Relaxed point defects in WSe2 (P63/mmc)

Each is one defect in a periodic cell, named by the atoms that it adds and removes. Nearby atoms may have rearranged, and its site needn't be the most stable one. Unless it was free, the lattice is the bulk crystal's, which may come from another functional.

One W vacancy (Se36W17, charge -3, atomic moments summing to 0.9 μB), relaxed in HSE06:
53
Lattice="9.8993 0 0 4.9497 8.5731 0 0 0 13.1494" pbc="T T T"
Se 8.185 0.905 1.519
Se 4.952 0.938 1.623
Se 8.264 6.688 1.63
Se 11.533 6.687 1.619
Se 1.635 0.913 1.726
Se 3.218 3.764 1.707
Se 6.616 3.807 1.67
Se 9.864 3.83 1.749
Se 4.955 6.65 1.651
W 13.184 7.596 3.246
W 3.314 1.793 3.302
W 6.584 1.869 3.253
W 4.928 4.741 3.291
W 8.241 4.85 3.308
W 11.467 4.851 3.31
W 6.628 7.555 3.299
W 9.905 7.629 3.292
Se 8.416 1.034 4.682
Se 4.993 0.947 4.943
Se 3.234 3.77 4.891
Se 6.614 3.782 4.904
Se 4.931 6.666 4.914
Se 11.57 6.727 4.947
Se 1.703 0.897 4.954
Se 9.884 3.921 4.974
Se 8.263 6.697 4.972
Se 3.297 1.908 8.212
Se 6.603 1.905 8.213
Se 9.898 1.91 8.217
Se 4.946 4.766 8.22
Se 8.251 4.766 8.209
Se 11.546 4.767 8.211
Se 6.597 7.628 8.211
Se 9.901 7.627 8.222
Se 13.197 7.631 8.211
W 1.657 0.959 9.861
W 4.953 0.969 9.864
W 8.252 0.959 9.866
W 3.297 3.814 9.864
W 6.608 3.815 9.86
W 9.903 3.825 9.861
W 4.951 6.683 9.86
W 8.247 6.673 9.859
W 11.561 6.673 9.863
Se 3.294 1.905 11.516
Se 6.602 1.906 11.515
Se 9.901 1.911 11.51
Se 4.948 4.765 11.502
Se 8.25 4.766 11.509
Se 11.546 4.765 11.513
Se 6.599 7.627 11.512
Se 9.899 7.623 11.504
Se 13.198 7.628 11.515

One W vacancy (Se36W17, charge -4), relaxed in HSE06:
53
Lattice="9.8993 0 0 4.9497 8.5731 0 0 0 13.1494" pbc="T T T"
Se 4.92 0.945 1.637
Se 3.302 3.811 1.644
Se 8.271 6.689 1.589
Se 11.528 6.662 1.615
Se 1.641 0.941 1.707
Se 8.238 0.947 1.713
Se 6.637 3.797 1.665
Se 9.89 3.854 1.655
Se 4.956 6.717 1.682
W 3.312 1.911 3.286
W 6.542 1.865 3.284
W 4.961 4.769 3.282
W 11.556 4.793 3.272
W 8.276 4.864 3.271
W 6.704 7.585 3.291
W 9.875 7.591 3.282
W 13.116 7.58 3.292
Se 9.888 3.803 4.843
Se 1.67 0.919 4.899
Se 4.925 0.94 4.932
Se 8.219 0.924 4.891
Se 3.294 3.818 4.917
Se 6.644 3.799 4.891
Se 11.52 6.644 4.947
Se 4.957 6.707 4.897
Se 8.28 6.672 4.973
Se 3.297 1.907 8.2
Se 6.605 1.902 8.2
Se 9.902 1.909 8.212
Se 4.952 4.767 8.219
Se 8.255 4.764 8.203
Se 11.546 4.761 8.2
Se 6.602 7.626 8.203
Se 9.901 7.626 8.218
Se 13.197 7.629 8.2
W 1.665 0.953 9.857
W 4.953 0.974 9.859
W 8.247 0.953 9.858
W 3.294 3.809 9.859
W 6.615 3.807 9.859
W 9.905 3.828 9.86
W 4.954 6.688 9.859
W 8.245 6.668 9.859
W 11.566 6.664 9.858
Se 3.295 1.904 11.518
Se 6.606 1.9 11.518
Se 9.902 1.907 11.505
Se 4.953 4.764 11.498
Se 8.253 4.764 11.514
Se 11.55 4.761 11.517
Se 6.603 7.628 11.516
Se 9.904 7.622 11.5
Se 13.198 7.629 11.516

One W vacancy (Se36W17, charge +2), relaxed in HSE06:
53
Lattice="9.8993 0 0 4.9497 8.5731 0 0 0 13.1494" pbc="T T T"
Se 1.686 0.806 1.633
Se 4.989 0.936 1.622
Se 4.945 6.633 1.625
Se 8.311 6.648 1.563
Se 11.536 6.687 1.628
Se 3.224 3.769 1.679
Se 6.62 3.803 1.67
Se 8.429 1.03 1.776
Se 9.842 3.816 1.751
W 6.666 7.5 3.243
W 3.295 1.811 3.268
W 6.61 1.895 3.3
W 4.927 4.733 3.284
W 11.47 4.813 3.3
W 8.202 4.885 3.333
W 9.904 7.63 3.286
W 13.202 7.603 3.264
Se 1.582 0.908 4.797
Se 8.43 1.04 4.784
Se 4.959 0.941 4.938
Se 3.226 3.764 4.89
Se 6.595 3.805 4.94
Se 4.951 6.654 4.905
Se 11.554 6.719 4.95
Se 9.811 3.957 4.964
Se 8.258 6.745 5.01
Se 3.293 1.904 8.224
Se 6.594 1.904 8.225
Se 9.894 1.907 8.224
Se 4.943 4.764 8.227
Se 8.245 4.765 8.223
Se 11.538 4.762 8.222
Se 6.593 7.622 8.223
Se 9.892 7.625 8.229
Se 13.197 7.625 8.222
W 1.648 0.959 9.862
W 4.949 0.963 9.865
W 8.252 0.963 9.861
W 3.296 3.817 9.861
W 6.602 3.818 9.859
W 9.897 3.82 9.86
W 4.95 6.679 9.863
W 8.247 6.676 9.861
W 11.55 6.675 9.858
Se 3.286 1.906 11.5
Se 6.597 1.91 11.501
Se 9.893 1.911 11.498
Se 4.941 4.766 11.495
Se 8.241 4.767 11.499
Se 11.54 4.768 11.499
Se 6.593 7.626 11.499
Se 9.894 7.623 11.494
Se 13.19 7.626 11.497
